Relaxed crystal structures

MnF3 (R-3), relaxed in r2SCAN+U:
{"group": "R-3", "cell": {"a": 5.259, "c": 13.398}, "sites": [["Mn", "3a", 0, 0, 0], ["Mn", "3b", 0, 0, 0.5], ["F", "18f", 0.0778, 0.3181, 0.5798]]}

Mn3F8 (P21/c), relaxed in r2SCAN+U:
{"group": "P2_1/c", "cell": {"a": 5.75, "b": 4.878, "c": 10.632, "beta": 97.66}, "sites": [["Mn", "2a", 0, 0, 0], ["Mn", "4e", 0.2593, 0.0102, 0.744], ["F", "4e", 0.0431, 0.7329, 0.6777], ["F", "4e", 0.2023, 0.1942, 0.591], ["F", "4e", 0.2663, 0.6429, 0.4039], ["F", "4e", 0.4664, 0.2198, 0.3087]]}

CuMn3F8 (P1), relaxed in r2SCAN+U:
{"group": "P1", "cell": {"a": 5.104, "b": 5.196, "c": 5.254, "alpha": 92.1, "beta": 93.62, "gamma": 90.52}, "sites": [["Cu", "1a", 0, 0, 0], ["Mn", "1a", 0.0033, 0.4695, 0.5073], ["Mn", "1a", 0.508, 0.9632, 0.5215], ["Mn", "1a", 0.524, 0.5067, 0.0336], ["F", "1a", 0.1531, 0.3222, 0.1382], ["F", "1a", 0.1587, 0.1231, 0.631], ["F", "1a", 0.293, 0.8283, 0.1627], ["F", "1a", 0.3579, 0.6218, 0.6705], ["F", "1a", 0.6604, 0.281, 0.3483], ["F", "1a", 0.6883, 0.1704, 0.8552], ["F", "1a", 0.783, 0.7553, 0.3101], ["F", "1a", 0.8515, 0.6905, 0.8255]]}

CuMn3F8 (C2/m), relaxed in r2SCAN+U:
{"group": "C2/m", "cell": {"a": 11.407, "b": 6.185, "c": 4.267, "beta": 93.29}, "sites": [["Cu", "2c", 0, 0, 0.5], ["Mn", "2b", 0, 0.5, 0], ["Mn", "4e", 0.25, 0.25, 0], ["F", "4i", 0.1826, 0, 0.2521], ["F", "8j", 0.0756, 0.2321, 0.7504], ["F", "4i", 0.337, 0, 0.7735]]}

CuMn2F6 (C2/m), relaxed in r2SCAN+U:
{"group": "C2/m", "cell": {"a": 5.543, "b": 8.988, "c": 4.416, "beta": 93.56}, "sites": [["Cu", "2c", 0, 0, 0.5], ["Mn", "4g", 0, 0.3314, 0], ["F", "4i", 0.3464, 0, 0.2407], ["F", "8j", 0.1523, 0.1589, 0.7497]]}

Mn3PdF8 (R-3), relaxed in r2SCAN+U:
{"group": "R-3", "cell": {"a": 7.448, "c": 9.096}, "sites": [["Pd", "3a", 0, 0, 0], ["Mn", "9e", 0.5, 0, 0], ["F", "6c", 0, 0, 0.3383], ["F", "18f", 0.2324, 0.2795, 0.1146]]}

Mn3F8 (P-1), relaxed in r2SCAN+U:
{"group": "P-1", "cell": {"a": 5.154, "b": 5.097, "c": 5.319, "alpha": 92.55, "beta": 97.47, "gamma": 90.52}, "sites": [["Mn", "1g", 0, 0.5, 0.5], ["Mn", "1f", 0.5, 0, 0.5], ["Mn", "1e", 0.5, 0.5, 0], ["F", "2i", 0.3478, 0.3154, 0.3404], ["F", "2i", 0.399, 0.1843, 0.825], ["F", "2i", 0.8175, 0.3764, 0.1391], ["F", "2i", 0.1818, 0.8344, 0.4113]]}

AgMn3F8 (P-1), relaxed in r2SCAN+U:
{"group": "P-1", "cell": {"a": 5.327, "b": 5.291, "c": 5.311, "alpha": 94.1, "beta": 92.73, "gamma": 91.74}, "sites": [["Ag", "1a", 0, 0, 0], ["Mn", "1g", 0, 0.5, 0.5], ["Mn", "1f", 0.5, 0, 0.5], ["Mn", "1e", 0.5, 0.5, 0], ["F", "2i", 0.3308, 0.3217, 0.3246], ["F", "2i", 0.1874, 0.8325, 0.4062], ["F", "2i", 0.3845, 0.1436, 0.8028], ["F", "2i", 0.8292, 0.3901, 0.1533]]}

Mn3PdF8 (R-3), relaxed in HSE06:
{"group": "R-3", "cell": {"a": 7.462, "c": 9.149}, "sites": [["Pd", "3a", 0, 0, 0], ["Mn", "9e", 0.5, 0, 0], ["F", "6c", 0, 0, 0.3377], ["F", "18f", 0.23, 0.2794, 0.1141]]}

Mn3PdF8 (Cmmm), relaxed in r2SCAN+U:
{"group": "Cmmm", "cell": {"a": 6.961, "b": 6.959, "c": 6.622}, "sites": [["Pd", "2a", 0, 0, 0], ["Mn", "2d", 0, 0, 0.5], ["Mn", "4l", 0, 0.5, 0.2516], ["F", "4g", 0.3109, 0, 0], ["F", "4h", 0.3043, 0, 0.5], ["F", "8n", 0, 0.2002, 0.2564]]}

Mn3PdF8 (P2), relaxed in r2SCAN+U:
{"group": "P2", "cell": {"a": 4.9, "b": 5.915, "c": 5.443, "beta": 90.06}, "sites": [["Pd", "1a", 0, 0.16, 0], ["Mn", "1b", 0, 0.8438, 0.5], ["Mn", "1c", 0.5, 0.6653, 0], ["Mn", "1d", 0.5, 0.3488, 0.5], ["F", "2e", 0.2739, 0.4017, 0.1739], ["F", "2e", 0.7288, 0.6205, 0.3299], ["F", "2e", 0.232, 0.1206, 0.6582], ["F", "2e", 0.7619, 0.89, 0.8257]]}
